Relaxed crystal structures

Ba2Cd2As2S (R-3m), relaxed in r2SCAN+rVV10:
{"group": "R-3m", "cell": {"a": 4.52, "c": 34.131}, "sites": [["Ba", "6c", 0, 0, 0.3872], ["Cd", "6c", 0, 0, 0.1375], ["As", "6c", 0, 0, 0.2199], ["S", "3a", 0, 0, 0]]}

Sr2Cd2As2S (R-3m), relaxed in r2SCAN+rVV10:
{"group": "R-3m", "cell": {"a": 4.405, "c": 32.481}, "sites": [["Sr", "6c", 0, 0, 0.3852], ["Cd", "6c", 0, 0, 0.1368], ["As", "6c", 0, 0, 0.2241], ["S", "3a", 0, 0, 0]]}

Ca2Cd2As2S (R-3m), relaxed in r2SCAN+rVV10:
{"group": "R-3m", "cell": {"a": 4.296, "c": 31.071}, "sites": [["Ca", "6c", 0, 0, 0.3832], ["Cd", "6c", 0, 0, 0.1363], ["As", "6c", 0, 0, 0.2282], ["S", "3a", 0, 0, 0]]}

Ca2CdZnAs2S (R3m), relaxed in r2SCAN+rVV10:
{"group": "R3m", "cell": {"a": 4.199, "c": 30.979}, "sites": [["Ca", "3a", 0, 0, 0.3839], ["Ca", "3a", 0, 0, 0.6154], ["Cd", "3a", 0, 0, 0.137], ["Zn", "3a", 0, 0, 0.8643], ["As", "3a", 0, 0, 0.2241], ["As", "3a", 0, 0, 0.7732], ["S", "3a", 0, 0, -0.0013]]}

Li4Cd2As2S (P-3m1), relaxed in r2SCAN+rVV10:
{"group": "P-3m1", "cell": {"a": 4.335, "c": 10.495}, "sites": [["Li", "2d", "1/3", "2/3", 0.0681], ["Li", "2c", 0, 0, 0.2315], ["Cd", "2d", "1/3", "2/3", 0.5912], ["As", "2d", "1/3", "2/3", 0.3178], ["S", "1a", 0, 0, 0]]}

Ca3BeCdAs2S2 (R-3m), relaxed in r2SCAN+rVV10:
{"group": "R-3m", "cell": {"a": 4.092, "c": 81.085}, "sites": [["Ca", "6c", 0, 0, 0.0464], ["Ca", "6c", 0, 0, 0.2472], ["Ca", "6c", 0, 0, 0.4593], ["Cd", "6c", 0, 0, 0.3447], ["Be", "6c", 0, 0, 0.1565], ["As", "6c", 0, 0, 0.3087], ["As", "6c", 0, 0, 0.1847], ["S", "6c", 0, 0, 0.3996], ["S", "6c", 0, 0, 0.1061]]}

Ca3CdZnAs2S2 (P2/m), relaxed in r2SCAN+rVV10:
{"group": "P2/m", "cell": {"a": 7.222, "b": 4.162, "c": 13.75, "beta": 100.13}, "sites": [["Ca", "1c", 0, 0, 0.5], ["Ca", "1h", 0.5, 0.5, 0.5], ["Ca", "2m", 0.5884, 0, 0.2633], ["Ca", "2n", 0.0872, 0.5, 0.2668], ["Cd", "2n", 0.689, 0.5, 0.0688], ["Zn", "2m", 0.189, 0, 0.0686], ["As", "2m", 0.8916, 0, 0.1324], ["As", "2n", 0.3652, 0.5, 0.1345], ["S", "2m", 0.2948, 0, 0.3828], ["S", "2n", 0.793, 0.5, 0.3819]]}
